Relaxed structures: Fm-3m KF(100) on Fd-3m MgIn2S4(100)

4 cells of KF(100) on 1 of MgIn2S4(100), with [01-1] along [011]; the film is strained by +2.0% and +2.0% in the plane and −0.5% along its normal. The learned potential PET-MAD placed the film on the substrate, for up to three pairs of terminations. DFT then relaxed up to 6 Å on each side of the interface, with the rest of the substrate held and the rest of the film rigid, and the same atoms of each slab alone.

The interface (28 F, 14 In, 28 K, 7 Mg and 28 S atoms), relaxed in r2SCAN+rVV10:
105
Lattice="7.6116 0 0 0 7.6116 0 0 0 51.2" pbc="T T F"
S 5.643 0.516 6.562
S 2.024 3.241 7.01
In 3.841 1.773 7.334
Mg 6.57 0.063 8.7
In 1.961 3.844 9.452
S 3.935 5.583 9.453
S 7.596 5.63 9.707
S 7.507 2.088 9.815
S 3.897 1.944 9.869
In 5.653 3.881 10.067
Mg 3.842 7.392 11.108
S 1.859 3.844 12.197
In 0.074 1.936 12.398
In 0.106 5.737 12.391
S 1.84 0.024 12.478
S 5.902 3.853 12.543
S 5.882 7.595 12.473
Mg 3.806 3.806 13.749
S 0 1.8 15.022
S 0 5.811 15.022
In 1.903 0 15.095
In 5.709 0 15.095
S 3.806 1.8 15.168
S 3.806 5.811 15.168
Mg 0 3.806 16.44
S 2.006 0 17.713
S 5.606 0 17.713
In 3.806 1.903 17.786
In 3.806 5.709 17.786
S 2.006 3.806 17.859
S 5.606 3.806 17.859
Mg 0 0 19.131
S 3.81 2.049 20.419
S 7.583 2.075 20.365
S 3.793 5.616 20.391
In 1.868 3.87 20.485
In 5.688 3.871 20.518
S 7.571 5.679 20.675
Mg 3.966 7.598 21.758
In 7.598 1.873 22.865
S 1.744 3.766 23.051
S 1.927 0.135 23.166
S 5.793 3.783 23.168
S 5.8 0.185 23.386
In 7.582 5.825 23.356
Mg 3.729 2.531 23.94
S 0.373 5.885 25.819
In 2.089 7.533 25.915
S 3.113 2.03 26.17
F 2.64 7.076 27.981
K 4.745 5.387 28.695
K 4.756 1.697 28.815
K 0.855 1.797 28.798
K 0.797 5.36 28.871
F 6.563 3.533 28.979
F 6.6 7.405 28.984
F 2.799 3.61 29.082
F 0.909 1.631 31.461
F 4.641 1.611 31.49
K 6.564 3.556 31.522
F 0.885 5.482 31.516
F 4.662 5.5 31.453
K 2.771 7.345 31.524
K 6.581 7.366 31.504
K 2.79 3.566 31.551
K 0.867 1.65 34.133
K 4.672 1.65 34.133
F 2.769 3.553 34.133
F 6.575 3.553 34.133
K 0.867 5.456 34.133
K 4.672 5.456 34.133
F 2.769 7.359 34.133
F 6.575 7.359 34.133
F 0.867 1.65 36.759
F 4.672 1.65 36.759
K 2.769 3.553 36.759
K 6.575 3.553 36.759
F 0.867 5.456 36.759
F 4.672 5.456 36.759
K 2.769 7.359 36.759
K 6.575 7.359 36.759
K 0.867 1.65 39.384
K 4.672 1.65 39.384
F 2.769 3.553 39.384
F 6.575 3.553 39.384
K 0.867 5.456 39.384
K 4.672 5.456 39.384
F 2.769 7.359 39.384
F 6.575 7.359 39.384
F 0.867 1.653 42.025
F 4.672 1.653 42.025
K 2.779 3.561 42.013
K 6.585 3.561 42.013
F 0.867 5.459 42.025
F 4.672 5.459 42.025
K 2.779 7.366 42.013
K 6.585 7.366 42.013
K 0.867 1.65 44.641
K 4.673 1.65 44.641
F 2.769 3.551 44.62
F 6.575 3.551 44.62
K 0.867 5.455 44.641
K 4.673 5.455 44.641
F 2.769 7.357 44.62
F 6.575 7.357 44.62

The strained slab of Fm-3m KF(100) alone (28 F and 28 K atoms), relaxed in r2SCAN+rVV10:
56
Lattice="7.6116 0 0 0 7.6116 0 0 0 28.8" pbc="T T F"
K 0.865 1.651 6.518
K 4.67 1.651 6.518
F 2.767 3.554 6.537
F 6.573 3.554 6.537
K 0.865 5.457 6.518
K 4.67 5.457 6.518
F 2.767 7.36 6.537
F 6.573 7.36 6.537
F 0.864 1.652 9.14
F 4.67 1.652 9.14
K 2.767 3.554 9.15
K 6.573 3.554 9.15
F 0.864 5.457 9.14
F 4.67 5.457 9.14
K 2.767 7.36 9.15
K 6.573 7.36 9.15
K 0.865 1.651 11.775
K 4.671 1.651 11.775
F 2.768 3.554 11.775
F 6.574 3.554 11.775
K 0.865 5.457 11.775
K 4.671 5.457 11.775
F 2.768 7.36 11.775
F 6.574 7.36 11.775
F 0.865 1.651 14.4
F 4.671 1.651 14.4
K 2.768 3.554 14.4
K 6.574 3.554 14.4
F 0.865 5.457 14.4
F 4.671 5.457 14.4
K 2.768 7.36 14.4
K 6.574 7.36 14.4
K 0.865 1.651 17.025
K 4.671 1.651 17.025
F 2.768 3.554 17.025
F 6.574 3.554 17.025
K 0.865 5.457 17.025
K 4.671 5.457 17.025
F 2.768 7.36 17.025
F 6.574 7.36 17.025
F 0.865 1.654 19.666
F 4.67 1.654 19.666
K 2.777 3.562 19.654
K 6.583 3.562 19.654
F 0.865 5.46 19.666
F 4.67 5.46 19.666
K 2.777 7.367 19.654
K 6.583 7.367 19.654
K 0.865 1.651 22.282
K 4.671 1.651 22.282
F 2.768 3.552 22.261
F 6.573 3.552 22.261
K 0.865 5.456 22.282
K 4.671 5.456 22.282
F 2.768 7.358 22.261
F 6.573 7.358 22.261
